Relaxed crystal structures

NiMoO4 (C2/m), relaxed in r2SCAN+U:
{"group": "C2/m", "cell": {"a": 9.611, "b": 8.794, "c": 7.649, "beta": 114.04}, "sites": [["Ni", "4g", 0, 0.1856, 0], ["Ni", "4i", 0.1852, 0, 0.3426], ["Mo", "4h", 0, 0.2188, 0.5], ["Mo", "4i", 0.2194, 0, 0.8619], ["O", "4i", 0.1504, 0, 0.0604], ["O", "4i", 0.1529, 0, 0.5888], ["O", "8j", 0.0012, 0.1514, 0.7368], ["O", "8j", 0.1559, 0.3381, 0.5793], ["O", "8j", 0.1612, 0.3443, 0.0783]]}

Ni2FePdO6 (R3), relaxed in r2SCAN+U:
{"group": "R3", "cell": {"a": 5.042, "c": 13.654}, "sites": [["Ni", "3a", 0, 0, 0], ["Ni", "3a", 0, 0, 0.2986], ["Fe", "3a", 0, 0, 0.5023], ["Pd", "3a", 0, 0, 0.8018], ["O", "9b", 0.003, 0.305, 0.3977], ["O", "9b", 0.0286, 0.6658, 0.5649]]}
